Relaxed structures from a DFT study of Si(nPr)Cl3 adsorbed on Mo(110), with half a layer of O in threefold hollows (2×1)

They can include metastable forms and reference structures, such as a clean host or a free molecule. Learned potentials proposed many of the starting structures, and made any amorphous part.

A slab (C3Cl3H7Mo64O8Si), relaxed in r2SCAN+rVV10 with the first 32 atoms held:
86
Lattice="10.8912 0 0 -3.6304 10.2683 0 0 0 29" pbc="T T F"
Mo 0.908 1.284 5
Mo 3.63 1.284 5
Mo 6.353 1.284 5
Mo 9.076 1.284 5
Mo 0 3.851 5
Mo 2.723 3.851 5
Mo 5.446 3.851 5
Mo 8.168 3.851 5
Mo -0.908 6.418 5
Mo 1.815 6.418 5
Mo 4.538 6.418 5
Mo 7.261 6.418 5
Mo -1.815 8.985 5
Mo 0.908 8.985 5
Mo 3.63 8.985 5
Mo 6.353 8.985 5
Mo 0 0 7.223
Mo 2.723 0 7.223
Mo 5.446 0 7.223
Mo 8.168 0 7.223
Mo -0.908 2.567 7.223
Mo 1.815 2.567 7.223
Mo 4.538 2.567 7.223
Mo 7.261 2.567 7.223
Mo -1.815 5.134 7.223
Mo 0.908 5.134 7.223
Mo 3.63 5.134 7.223
Mo 6.353 5.134 7.223
Mo -2.723 7.701 7.223
Mo 0 7.701 7.223
Mo 2.723 7.701 7.223
Mo 5.446 7.701 7.223
Mo 3.611 1.298 9.43
Mo 9.059 1.302 9.424
Mo 2.704 3.864 9.429
Mo 8.148 3.867 9.428
Mo 1.799 6.434 9.437
Mo 7.241 6.431 9.428
Mo 0.893 8.997 9.438
Mo 6.336 8.998 9.426
Mo 0.902 1.29 9.485
Mo 6.345 1.293 9.483
Mo -0.004 3.86 9.483
Mo 5.438 3.86 9.486
Mo -0.912 6.426 9.484
Mo 4.529 6.429 9.488
Mo -1.818 8.992 9.484
Mo 3.621 8.992 9.489
Mo 5.333 0.085 11.63
Mo 10.783 0.08 11.629
Mo 4.428 2.648 11.633
Mo 9.874 2.648 11.628
Mo 3.52 5.21 11.631
Mo 8.958 5.208 11.629
Mo 8.049 7.779 11.63
Mo 1.835 2.534 11.7
Mo 7.278 2.542 11.694
Mo 0.92 5.097 11.69
Mo 6.367 5.105 11.701
Mo 0.007 7.669 11.694
Mo 5.465 7.67 11.689
Mo 2.603 7.766 11.671
Mo -0.892 10.237 11.699
Mo 4.562 10.246 11.675
O 1.304 0.912 12.815
O 6.768 0.916 12.807
O 0.395 3.476 12.811
O 5.838 3.479 12.817
O -0.518 6.037 12.804
O 4.93 6.052 12.819
O -1.424 8.609 12.81
O 4.064 8.643 12.806
H 6.326 9.695 14.603
Cl 1.855 7.297 14.684
H 3.884 10.2 14.793
Cl 4.364 0.103 15.118
H 4.752 7.818 15.135
H 7.091 8.494 15.647
C 6.295 9.24 15.6
C 3.812 9.665 15.744
Si 2.094 9.011 15.826
C 4.928 8.619 15.858
H 6.523 10.028 16.322
H 7.529 0.152 16.535
H 4.908 8.157 16.85
Cl 1.556 8.492 17.721

A slab (C3Cl3H7Mo64O8Si), relaxed in r2SCAN+rVV10 with the first 32 atoms held:
86
Lattice="10.8912 0 0 -3.6304 10.2683 0 0 0 29" pbc="T T F"
Mo 0.908 1.284 5
Mo 3.63 1.284 5
Mo 6.353 1.284 5
Mo 9.076 1.284 5
Mo 0 3.851 5
Mo 2.723 3.851 5
Mo 5.446 3.851 5
Mo 8.168 3.851 5
Mo -0.908 6.418 5
Mo 1.815 6.418 5
Mo 4.538 6.418 5
Mo 7.261 6.418 5
Mo -1.815 8.985 5
Mo 0.908 8.985 5
Mo 3.63 8.985 5
Mo 6.353 8.985 5
Mo 0 0 7.223
Mo 2.723 0 7.223
Mo 5.446 0 7.223
Mo 8.168 0 7.223
Mo -0.908 2.567 7.223
Mo 1.815 2.567 7.223
Mo 4.538 2.567 7.223
Mo 7.261 2.567 7.223
Mo -1.815 5.134 7.223
Mo 0.908 5.134 7.223
Mo 3.63 5.134 7.223
Mo 6.353 5.134 7.223
Mo -2.723 7.701 7.223
Mo 0 7.701 7.223
Mo 2.723 7.701 7.223
Mo 5.446 7.701 7.223
Mo 3.613 1.296 9.428
Mo 9.059 1.297 9.435
Mo 2.705 3.865 9.426
Mo 8.149 3.866 9.43
Mo 1.797 6.434 9.429
Mo 7.242 6.433 9.429
Mo 0.888 8.998 9.429
Mo 6.335 8.999 9.434
Mo 0.898 1.291 9.489
Mo 6.351 1.291 9.485
Mo -0.007 3.859 9.483
Mo 5.442 3.858 9.483
Mo -0.914 6.426 9.485
Mo 4.533 6.425 9.485
Mo -1.823 8.994 9.487
Mo 3.627 8.992 9.485
Mo 5.331 0.073 11.63
Mo 10.782 0.075 11.646
Mo 4.428 2.649 11.629
Mo 9.873 2.65 11.63
Mo 3.523 5.213 11.631
Mo 8.967 5.222 11.627
Mo 2.611 7.779 11.63
Mo 8.06 7.782 11.634
Mo 1.842 2.538 11.683
Mo 7.275 2.538 11.698
Mo 0.927 5.107 11.691
Mo 6.372 5.104 11.697
Mo 0.018 7.671 11.701
Mo 5.464 7.669 11.697
Mo -0.886 10.236 11.697
Mo 4.553 10.237 11.698
O 1.321 0.921 12.814
O 6.743 0.907 12.806
O 0.421 3.48 12.806
O 5.841 3.483 12.813
O -0.506 6.043 12.817
O 4.935 6.047 12.813
O -1.42 8.615 12.818
O 4.026 8.609 12.81
H 2.73 4.018 14.671
H 1.143 2.081 14.796
Cl 8.632 3.051 14.789
Cl 6.091 10.213 15.044
H 0.323 4.458 15.216
C 2.418 4.318 15.678
Si 9.912 1.825 15.85
C 0.762 2.417 15.765
H 2.564 5.396 15.764
C 0.966 3.928 15.924
H 3.092 3.827 16.385
H 1.321 1.862 16.529
H 0.659 4.244 16.926
Cl 9.202 1.768 17.758

A slab (C3Cl3H7Mo64O8Si), relaxed in r2SCAN+rVV10 with the first 32 atoms held:
86
Lattice="10.8912 0 0 -3.6304 10.2683 0 0 0 29" pbc="T T F"
Mo 0.908 1.284 5
Mo 3.63 1.284 5
Mo 6.353 1.284 5
Mo 9.076 1.284 5
Mo 0 3.851 5
Mo 2.723 3.851 5
Mo 5.446 3.851 5
Mo 8.168 3.851 5
Mo -0.908 6.418 5
Mo 1.815 6.418 5
Mo 4.538 6.418 5
Mo 7.261 6.418 5
Mo -1.815 8.985 5
Mo 0.908 8.985 5
Mo 3.63 8.985 5
Mo 6.353 8.985 5
Mo 0 0 7.223
Mo 2.723 0 7.223
Mo 5.446 0 7.223
Mo 8.168 0 7.223
Mo -0.908 2.567 7.223
Mo 1.815 2.567 7.223
Mo 4.538 2.567 7.223
Mo 7.261 2.567 7.223
Mo -1.815 5.134 7.223
Mo 0.908 5.134 7.223
Mo 3.63 5.134 7.223
Mo 6.353 5.134 7.223
Mo -2.723 7.701 7.223
Mo 0 7.701 7.223
Mo 2.723 7.701 7.223
Mo 5.446 7.701 7.223
Mo 3.612 1.295 9.427
Mo 9.055 1.3 9.429
Mo 2.707 3.868 9.436
Mo 8.148 3.866 9.43
Mo 1.802 6.428 9.436
Mo 7.242 6.433 9.429
Mo 0.889 8.999 9.428
Mo 6.336 9.004 9.424
Mo 0.905 1.292 9.482
Mo 6.344 1.292 9.486
Mo -0.006 3.859 9.483
Mo 5.436 3.863 9.487
Mo -0.912 6.425 9.484
Mo 4.532 6.424 9.491
Mo -1.821 8.992 9.484
Mo 3.624 8.994 9.481
Mo 5.334 0.076 11.635
Mo 10.779 0.079 11.628
Mo 4.427 2.636 11.621
Mo 9.866 2.644 11.63
Mo 8.955 5.215 11.633
Mo 2.609 7.779 11.623
Mo 8.06 7.784 11.629
Mo 1.824 2.527 11.684
Mo 7.276 2.54 11.699
Mo 0.913 5.1 11.69
Mo 6.368 5.108 11.698
Mo 3.505 5.192 11.685
Mo 0.017 7.669 11.695
Mo 5.468 7.68 11.682
Mo -0.889 10.234 11.696
Mo 4.554 10.245 11.692
O 1.303 0.908 12.809
O 6.749 0.916 12.814
O 0.393 3.474 12.805
O 5.837 3.479 12.809
O -0.511 6.044 12.811
O 4.966 6.09 12.817
O -1.415 8.613 12.816
O 4.032 8.62 12.805
H 1.849 7.183 14.35
Cl 2.992 4.39 14.567
H 2.309 9.652 14.75
H 4.149 7.8 14.955
H 0.618 9.208 15.053
C 2.03 7.59 15.357
C 1.647 9.063 15.39
C 3.502 7.365 15.721
Cl 5.968 5.266 15.841
Si 3.968 5.598 15.958
H 1.372 7.018 16.02
H 1.728 9.464 16.403
H 3.743 7.867 16.667
Cl 3.305 4.913 17.763

A slab (C3Cl3H7Mo64O8Si), relaxed in r2SCAN+rVV10 with the first 32 atoms held:
86
Lattice="10.8912 0 0 -3.6304 10.2683 0 0 0 29" pbc="T T F"
Mo 0.908 1.284 5
Mo 3.63 1.284 5
Mo 6.353 1.284 5
Mo 9.076 1.284 5
Mo 0 3.851 5
Mo 2.723 3.851 5
Mo 5.446 3.851 5
Mo 8.168 3.851 5
Mo -0.908 6.418 5
Mo 1.815 6.418 5
Mo 4.538 6.418 5
Mo 7.261 6.418 5
Mo -1.815 8.985 5
Mo 0.908 8.985 5
Mo 3.63 8.985 5
Mo 6.353 8.985 5
Mo 0 0 7.223
Mo 2.723 0 7.223
Mo 5.446 0 7.223
Mo 8.168 0 7.223
Mo -0.908 2.567 7.223
Mo 1.815 2.567 7.223
Mo 4.538 2.567 7.223
Mo 7.261 2.567 7.223
Mo -1.815 5.134 7.223
Mo 0.908 5.134 7.223
Mo 3.63 5.134 7.223
Mo 6.353 5.134 7.223
Mo -2.723 7.701 7.223
Mo 0 7.701 7.223
Mo 2.723 7.701 7.223
Mo 5.446 7.701 7.223
Mo 3.61 1.299 9.428
Mo 9.061 1.298 9.432
Mo 2.704 3.867 9.428
Mo 8.15 3.864 9.433
Mo 1.795 6.433 9.431
Mo 7.242 6.429 9.428
Mo 0.887 8.998 9.428
Mo 6.337 9 9.43
Mo 0.899 1.29 9.49
Mo 6.347 1.292 9.481
Mo -0.007 3.859 9.488
Mo 5.44 3.858 9.485
Mo -0.915 6.426 9.486
Mo 4.535 6.426 9.485
Mo -1.823 8.994 9.484
Mo 3.625 8.992 9.481
Mo 5.325 0.079 11.621
Mo 4.428 2.65 11.629
Mo 9.872 2.644 11.64
Mo 3.521 5.215 11.632
Mo 8.967 5.213 11.634
Mo 2.606 7.78 11.632
Mo 8.058 7.775 11.623
Mo 10.773 0.069 11.656
Mo 1.836 2.542 11.693
Mo 7.277 2.539 11.698
Mo 0.926 5.107 11.699
Mo 6.372 5.103 11.701
Mo 0.015 7.672 11.7
Mo 5.463 7.668 11.688
Mo -0.892 10.238 11.695
Mo 4.548 10.239 11.676
O 1.322 0.933 12.809
O 6.747 0.904 12.802
O 0.401 3.487 12.81
O 5.841 3.479 12.815
O -0.513 6.047 12.816
O 4.933 6.049 12.815
O -1.424 8.614 12.813
O 4.034 8.617 12.801
H 1.873 7.908 14.6
Cl 6.698 9.444 14.816
H 3.233 10.011 14.774
Cl 8.938 2.144 15.21
H 4.287 7.735 15.229
C 2.18 7.649 15.622
H 2.15 6.561 15.711
C 3.617 9.72 15.757
Si 8.916 0.216 15.907
C 3.571 8.196 15.914
H 1.431 8.067 16.298
H 2.975 10.211 16.498
H 3.877 7.915 16.927
Cl 9.575 0.229 17.835

A slab (C3Cl3H7Mo64O8Si), relaxed in r2SCAN+rVV10 with the first 32 atoms held:
86
Lattice="10.8912 0 0 -3.6304 10.2683 0 0 0 29" pbc="T T F"
Mo 0.908 1.284 5
Mo 3.63 1.284 5
Mo 6.353 1.284 5
Mo 9.076 1.284 5
Mo 0 3.851 5
Mo 2.723 3.851 5
Mo 5.446 3.851 5
Mo 8.168 3.851 5
Mo -0.908 6.418 5
Mo 1.815 6.418 5
Mo 4.538 6.418 5
Mo 7.261 6.418 5
Mo -1.815 8.985 5
Mo 0.908 8.985 5
Mo 3.63 8.985 5
Mo 6.353 8.985 5
Mo 0 0 7.223
Mo 2.723 0 7.223
Mo 5.446 0 7.223
Mo 8.168 0 7.223
Mo -0.908 2.567 7.223
Mo 1.815 2.567 7.223
Mo 4.538 2.567 7.223
Mo 7.261 2.567 7.223
Mo -1.815 5.134 7.223
Mo 0.908 5.134 7.223
Mo 3.63 5.134 7.223
Mo 6.353 5.134 7.223
Mo -2.723 7.701 7.223
Mo 0 7.701 7.223
Mo 2.723 7.701 7.223
Mo 5.446 7.701 7.223
Mo 3.611 1.302 9.427
Mo 9.061 1.294 9.425
Mo 2.709 3.868 9.426
Mo 8.155 3.872 9.435
Mo 1.795 6.429 9.399
Mo 7.231 6.439 9.45
Mo 0.895 8.998 9.421
Mo 0.907 1.297 9.481
Mo 6.345 1.295 9.479
Mo -0.003 3.854 9.479
Mo 5.444 3.863 9.484
Mo -0.917 6.431 9.481
Mo 4.527 6.412 9.469
Mo -1.829 8.997 9.507
Mo 3.634 8.988 9.476
Mo 6.35 8.998 9.463
Mo 5.318 0.093 11.623
Mo 4.429 2.639 11.624
Mo 9.882 2.599 11.633
Mo 3.489 5.249 11.583
Mo 8.954 5.262 11.636
Mo 2.632 7.771 11.606
Mo 10.739 0.098 11.68
Mo 1.832 2.517 11.684
Mo 7.284 2.557 11.689
Mo 0.942 5.083 11.684
Mo 6.358 5.117 11.693
Mo 0.047 7.663 11.667
Mo 8.115 7.708 11.707
Mo -0.887 10.226 11.683
Mo 4.502 10.266 11.671
Mo 5.434 7.701 11.751
O 1.362 0.927 12.822
O 6.738 0.946 12.804
O 0.38 3.462 12.799
O 5.844 3.483 12.802
O -0.467 6.024 12.805
O -1.286 8.603 12.824
O 3.969 8.656 12.807
O 4.965 5.964 13.107
Cl 6.866 8.601 13.654
H 7.336 5.438 14.517
Si 4.955 5.63 14.741
H 8.922 3.614 15.035
Cl 3.572 4.132 15.01
H 6.478 3.055 15.055
C 6.653 5.193 15.347
Cl 4.195 7.26 15.7
C 6.894 3.744 15.792
C 8.38 3.461 15.975
H 6.913 5.89 16.15
H 8.55 2.432 16.293
H 6.355 3.56 16.725
H 8.826 4.125 16.718

A slab (C3Cl3H7Mo64O8Si), relaxed in r2SCAN+rVV10 with the first 32 atoms held:
86
Lattice="10.8912 0 0 -3.6304 10.2683 0 0 0 29" pbc="T T F"
Mo 0.908 1.284 5
Mo 3.63 1.284 5
Mo 6.353 1.284 5
Mo 9.076 1.284 5
Mo 0 3.851 5
Mo 2.723 3.851 5
Mo 5.446 3.851 5
Mo 8.168 3.851 5
Mo -0.908 6.418 5
Mo 1.815 6.418 5
Mo 4.538 6.418 5
Mo 7.261 6.418 5
Mo -1.815 8.985 5
Mo 0.908 8.985 5
Mo 3.63 8.985 5
Mo 6.353 8.985 5
Mo 0 0 7.223
Mo 2.723 0 7.223
Mo 5.446 0 7.223
Mo 8.168 0 7.223
Mo -0.908 2.567 7.223
Mo 1.815 2.567 7.223
Mo 4.538 2.567 7.223
Mo 7.261 2.567 7.223
Mo -1.815 5.134 7.223
Mo 0.908 5.134 7.223
Mo 3.63 5.134 7.223
Mo 6.353 5.134 7.223
Mo -2.723 7.701 7.223
Mo 0 7.701 7.223
Mo 2.723 7.701 7.223
Mo 5.446 7.701 7.223
Mo 3.617 1.299 9.422
Mo 9.061 1.307 9.441
Mo 2.703 3.863 9.397
Mo 1.802 6.432 9.42
Mo 0.889 9.005 9.427
Mo 6.338 8.997 9.423
Mo 0.904 1.289 9.479
Mo 6.353 1.296 9.489
Mo 5.439 3.846 9.467
Mo -0.012 3.864 9.483
Mo 8.139 3.87 9.454
Mo -0.923 6.43 9.508
Mo 4.541 6.42 9.475
Mo 7.259 6.431 9.462
Mo -1.815 8.999 9.479
Mo 3.623 8.997 9.479
Mo 10.791 0.03 11.633
Mo 5.339 0.073 11.63
Mo 4.396 2.675 11.569
Mo 9.86 2.696 11.645
Mo 3.53 5.204 11.605
Mo 2.593 7.793 11.62
Mo 1.849 2.516 11.677
Mo 7.263 2.546 11.715
Mo 0.949 5.096 11.66
Mo 6.342 5.13 11.745
Mo 9.02 5.138 11.712
Mo 0.021 7.66 11.684
Mo 5.41 7.7 11.663
Mo 8.015 7.805 11.678
Mo -0.89 10.218 11.681
Mo 4.56 10.258 11.694
O 1.288 0.896 12.794
O 6.755 0.909 12.811
O 0.452 3.461 12.807
O -0.378 6.035 12.827
O 4.89 6.092 12.802
O -1.357 8.631 12.824
O 4.017 8.64 12.802
O 5.84 3.4 13.111
Cl 7.771 6.068 13.649
H 3.122 4.511 14.073
Si 5.645 3.216 14.75
H 3.171 6.873 14.924
Cl 4.52 1.521 15.041
C 3.267 4.723 15.149
H 5.27 5.557 15.175
H 1.596 6.104 15.19
Cl 7.503 2.938 15.542
C 4.758 4.647 15.505
C 2.653 6.078 15.467
H 2.723 3.923 15.657
H 2.73 6.299 16.534
H 4.886 4.59 16.591

A slab (C3Cl3H7Mo64O8Si), relaxed in r2SCAN+rVV10 with the first 32 atoms held:
86
Lattice="10.8912 0 0 -3.6304 10.2683 0 0 0 29" pbc="T T F"
Mo 0.908 1.284 5
Mo 3.63 1.284 5
Mo 6.353 1.284 5
Mo 9.076 1.284 5
Mo 0 3.851 5
Mo 2.723 3.851 5
Mo 5.446 3.851 5
Mo 8.168 3.851 5
Mo -0.908 6.418 5
Mo 1.815 6.418 5
Mo 4.538 6.418 5
Mo 7.261 6.418 5
Mo -1.815 8.985 5
Mo 0.908 8.985 5
Mo 3.63 8.985 5
Mo 6.353 8.985 5
Mo 0 0 7.223
Mo 2.723 0 7.223
Mo 5.446 0 7.223
Mo 8.168 0 7.223
Mo -0.908 2.567 7.223
Mo 1.815 2.567 7.223
Mo 4.538 2.567 7.223
Mo 7.261 2.567 7.223
Mo -1.815 5.134 7.223
Mo 0.908 5.134 7.223
Mo 3.63 5.134 7.223
Mo 6.353 5.134 7.223
Mo -2.723 7.701 7.223
Mo 0 7.701 7.223
Mo 2.723 7.701 7.223
Mo 5.446 7.701 7.223
Mo 3.607 1.3 9.448
Mo 9.057 1.293 9.405
Mo 8.147 3.866 9.415
Mo 1.803 6.43 9.428
Mo 7.242 6.439 9.423
Mo 0.898 9.001 9.438
Mo 6.336 9.002 9.415
Mo 0.897 1.28 9.46
Mo 6.338 1.294 9.483
Mo -0.001 3.856 9.472
Mo 2.719 3.864 9.474
Mo 5.426 3.87 9.511
Mo -0.916 6.428 9.477
Mo 4.537 6.427 9.502
Mo -1.822 8.993 9.484
Mo 3.624 8.988 9.475
Mo 5.333 0.11 11.641
Mo 10.79 0.117 11.601
Mo 9.871 2.645 11.603
Mo 8.934 5.233 11.619
Mo 2.628 7.725 11.636
Mo 5.461 7.695 11.649
Mo 8.064 7.797 11.634
Mo 1.79 2.549 11.717
Mo 7.293 2.535 11.658
Mo 4.477 2.568 11.705
Mo 0.875 5.125 11.675
Mo 6.386 5.112 11.678
Mo 3.424 5.206 11.711
Mo 0.023 7.684 11.693
Mo -0.901 10.245 11.699
Mo 4.561 10.228 11.676
O 1.299 0.879 12.832
O 6.798 0.911 12.805
O 0.326 3.5 12.801
O 5.97 3.481 12.815
O -0.529 6.059 12.806
O -1.415 8.615 12.812
O 4.038 8.61 12.795
O 5.13 6.079 13.107
Cl 3.222 3.467 13.658
H 7.828 4.98 14.141
Si 5.321 6.289 14.741
H 7.728 2.622 14.957
Cl 6.474 7.983 14.958
H 5.658 3.965 15.241
C 7.674 4.77 15.214
H 9.313 3.353 15.266
C 8.252 3.398 15.522
Cl 3.469 6.633 15.519
C 6.18 4.875 15.554
H 8.229 5.553 15.736
H 8.148 3.16 16.584
H 6.038 4.967 16.636

A slab (C3Cl3H7Mo64O8Si), relaxed in rev-vdW-DF2 with the first 32 atoms held:
86
Lattice="10.9054 0 0 -3.6351 10.2817 0 0 0 29.0377" pbc="T T F"
Mo 0.909 1.286 5.007
Mo 3.635 1.286 5.007
Mo 6.361 1.286 5.007
Mo 9.088 1.286 5.007
Mo 0 3.856 5.007
Mo 2.727 3.856 5.007
Mo 5.453 3.856 5.007
Mo 8.179 3.856 5.007
Mo -0.909 6.426 5.007
Mo 1.817 6.426 5.007
Mo 4.544 6.426 5.007
Mo 7.27 6.426 5.007
Mo -1.817 8.997 5.007
Mo 0.909 8.997 5.007
Mo 3.635 8.997 5.007
Mo 6.361 8.997 5.007
Mo 0 0 7.232
Mo 2.727 0 7.232
Mo 5.453 0 7.232
Mo 8.179 0 7.232
Mo -0.909 2.57 7.232
Mo 1.817 2.57 7.232
Mo 4.544 2.57 7.232
Mo 7.27 2.57 7.232
Mo -1.817 5.141 7.232
Mo 0.909 5.141 7.232
Mo 3.635 5.141 7.232
Mo 6.361 5.141 7.232
Mo -2.727 7.711 7.232
Mo 0 7.711 7.232
Mo 2.727 7.711 7.232
Mo 5.453 7.711 7.232
Mo 3.615 1.301 9.441
Mo 9.069 1.305 9.435
Mo 2.706 3.87 9.441
Mo 8.157 3.873 9.439
Mo 1.8 6.444 9.448
Mo 7.249 6.44 9.439
Mo 0.893 9.009 9.448
Mo 6.343 9.012 9.437
Mo 0.902 1.292 9.496
Mo 6.352 1.295 9.495
Mo -0.005 3.865 9.495
Mo 5.443 3.865 9.498
Mo -0.915 6.434 9.496
Mo 4.534 6.437 9.499
Mo -1.822 9.004 9.496
Mo 3.624 9.003 9.501
Mo 5.338 0.092 11.643
Mo 10.794 0.088 11.644
Mo 4.431 2.658 11.649
Mo 9.883 2.658 11.644
Mo 3.521 5.225 11.646
Mo 8.967 5.221 11.644
Mo 8.056 7.796 11.645
Mo 1.829 2.545 11.71
Mo 7.279 2.553 11.704
Mo 0.913 5.112 11.701
Mo 6.367 5.119 11.711
Mo -0.002 7.686 11.704
Mo 5.464 7.688 11.699
Mo 2.603 7.785 11.687
Mo -0.901 10.257 11.708
Mo 4.56 10.267 11.686
O 1.31 0.918 12.839
O 6.778 0.92 12.832
O 0.399 3.485 12.835
O 5.85 3.488 12.841
O -0.518 6.049 12.827
O 4.942 6.065 12.842
O -1.424 8.625 12.834
O 4.073 8.658 12.83
Cl 1.842 7.311 14.715
H 6.334 9.761 14.726
H 3.847 10.232 14.855
Cl 4.306 0.103 15.201
H 4.76 7.862 15.233
C 6.276 9.317 15.735
H 7.087 8.579 15.82
C 3.776 9.704 15.821
Si 2.055 9.022 15.893
C 4.908 8.675 15.962
H 6.471 10.123 16.458
H 7.474 0.195 16.609
H 4.872 8.212 16.963
Cl 1.515 8.458 17.79

A slab (C3Cl3H7Mo64O8Si), relaxed in vdW-DF2 with the first 32 atoms held:
86
Lattice="11.1831 0 0 -3.7277 10.5435 0 0 0 29.7772" pbc="T T F"
Mo 0.932 1.318 5.134
Mo 3.727 1.318 5.134
Mo 6.523 1.318 5.134
Mo 9.319 1.318 5.134
Mo 0 3.954 5.134
Mo 2.796 3.954 5.134
Mo 5.592 3.954 5.134
Mo 8.387 3.954 5.134
Mo -0.932 6.59 5.134
Mo 1.864 6.59 5.134
Mo 4.66 6.59 5.134
Mo 7.456 6.59 5.134
Mo -1.864 9.226 5.134
Mo 0.932 9.226 5.134
Mo 3.727 9.226 5.134
Mo 6.523 9.226 5.134
Mo 0 0 7.417
Mo 2.796 0 7.417
Mo 5.592 0 7.417
Mo 8.387 0 7.417
Mo -0.932 2.636 7.417
Mo 1.864 2.636 7.417
Mo 4.66 2.636 7.417
Mo 7.456 2.636 7.417
Mo -1.864 5.272 7.417
Mo 0.932 5.272 7.417
Mo 3.727 5.272 7.417
Mo 6.523 5.272 7.417
Mo -2.796 7.907 7.417
Mo 0 7.907 7.417
Mo 2.796 7.907 7.417
Mo 5.592 7.907 7.417
Mo 0.928 1.325 9.741
Mo 3.705 1.335 9.682
Mo 6.518 1.327 9.738
Mo 9.299 1.336 9.679
Mo -0.002 3.962 9.739
Mo 2.775 3.969 9.683
Mo 5.587 3.962 9.742
Mo 8.365 3.971 9.682
Mo -0.934 6.598 9.74
Mo 1.844 6.606 9.685
Mo 4.655 6.598 9.742
Mo 7.434 6.605 9.682
Mo -1.866 9.233 9.74
Mo 0.912 9.241 9.685
Mo 3.722 9.232 9.741
Mo 6.504 9.241 9.68
Mo 5.457 0.092 11.939
Mo 11.051 0.086 11.945
Mo 4.529 2.722 11.948
Mo 10.119 2.722 11.944
Mo 3.596 5.357 11.947
Mo 9.183 5.354 11.944
Mo 8.25 7.991 11.945
Mo 1.896 2.596 12.015
Mo 7.486 2.6 12.012
Mo 0.961 5.23 12.009
Mo 6.552 5.234 12.016
Mo 0.026 7.868 12.009
Mo 5.623 7.869 12.009
Mo 2.661 7.988 11.955
Mo -0.903 10.504 12.014
Mo 4.693 10.509 11.998
O 1.34 0.928 13.136
O 6.94 0.927 13.132
O 0.407 3.562 13.132
O 5.998 3.563 13.137
O -0.528 6.194 13.125
O 5.066 6.204 13.139
O -1.46 8.832 13.129
O 4.149 8.848 13.13
H 6.29 10.139 15.187
H 3.731 10.487 15.271
Cl 1.734 7.529 15.433
H 4.748 8.204 15.716
Cl 4.277 0.116 15.753
C 6.242 9.7 16.19
H 7.057 8.978 16.277
C 3.707 10.031 16.265
C 4.875 9.025 16.427
Si 1.987 9.329 16.48
H 6.42 10.502 16.91
H 7.526 0.306 16.99
H 4.854 8.585 17.429
Cl 1.555 8.93 18.47

A slab (C3Cl3H7Mo64O8Si), relaxed in rev-vdW-DF2 with the first 32 atoms held:
86
Lattice="10.9054 0 0 -3.6351 10.2817 0 0 0 29.0377" pbc="T T F"
Mo 0.909 1.286 5.007
Mo 3.635 1.286 5.007
Mo 6.361 1.286 5.007
Mo 9.088 1.286 5.007
Mo 0 3.856 5.007
Mo 2.727 3.856 5.007
Mo 5.453 3.856 5.007
Mo 8.179 3.856 5.007
Mo -0.909 6.426 5.007
Mo 1.817 6.426 5.007
Mo 4.544 6.426 5.007
Mo 7.27 6.426 5.007
Mo -1.817 8.997 5.007
Mo 0.909 8.997 5.007
Mo 3.635 8.997 5.007
Mo 6.361 8.997 5.007
Mo 0 0 7.232
Mo 2.727 0 7.232
Mo 5.453 0 7.232
Mo 8.179 0 7.232
Mo -0.909 2.57 7.232
Mo 1.817 2.57 7.232
Mo 4.544 2.57 7.232
Mo 7.27 2.57 7.232
Mo -1.817 5.141 7.232
Mo 0.909 5.141 7.232
Mo 3.635 5.141 7.232
Mo 6.361 5.141 7.232
Mo -2.727 7.711 7.232
Mo 0 7.711 7.232
Mo 2.727 7.711 7.232
Mo 5.453 7.711 7.232
Mo 3.621 1.302 9.432
Mo 2.706 3.867 9.409
Mo 1.802 6.442 9.43
Mo 0.888 9.017 9.437
Mo 6.346 9.01 9.434
Mo 0.903 1.291 9.492
Mo 6.359 1.299 9.502
Mo 9.07 1.311 9.452
Mo -0.014 3.869 9.495
Mo 5.448 3.852 9.479
Mo 8.149 3.876 9.464
Mo -0.926 6.439 9.519
Mo 4.546 6.427 9.485
Mo 7.268 6.44 9.474
Mo -1.819 9.011 9.49
Mo 3.627 9.009 9.491
Mo 10.8 0.042 11.648
Mo 5.34 0.08 11.643
Mo 4.401 2.683 11.591
Mo 3.531 5.217 11.618
Mo 2.595 7.81 11.634
Mo 1.846 2.526 11.689
Mo 7.266 2.556 11.728
Mo 9.872 2.702 11.664
Mo 0.945 5.109 11.67
Mo 9.032 5.154 11.721
Mo 0.012 7.677 11.693
Mo 5.411 7.715 11.674
Mo 8.026 7.821 11.698
Mo -0.902 10.238 11.691
Mo 4.555 10.277 11.704
Mo 6.341 5.141 11.753
O 1.295 0.901 12.82
O 6.766 0.913 12.835
O 0.456 3.469 12.832
O -0.374 6.048 12.85
O 4.897 6.102 12.826
O 4.026 8.652 12.827
O -1.355 8.647 12.851
O 5.846 3.41 13.131
Cl 7.784 6.082 13.659
H 3.1 4.569 14.126
Si 5.65 3.231 14.79
Cl 4.536 1.515 15.086
H 3.136 6.91 15.065
C 3.256 4.742 15.214
H 5.266 5.586 15.208
H 1.564 6.108 15.33
C 4.755 4.669 15.548
Cl 7.526 2.967 15.581
C 2.633 6.082 15.591
H 2.722 3.912 15.705
H 4.902 4.611 16.641
H 2.724 6.268 16.672
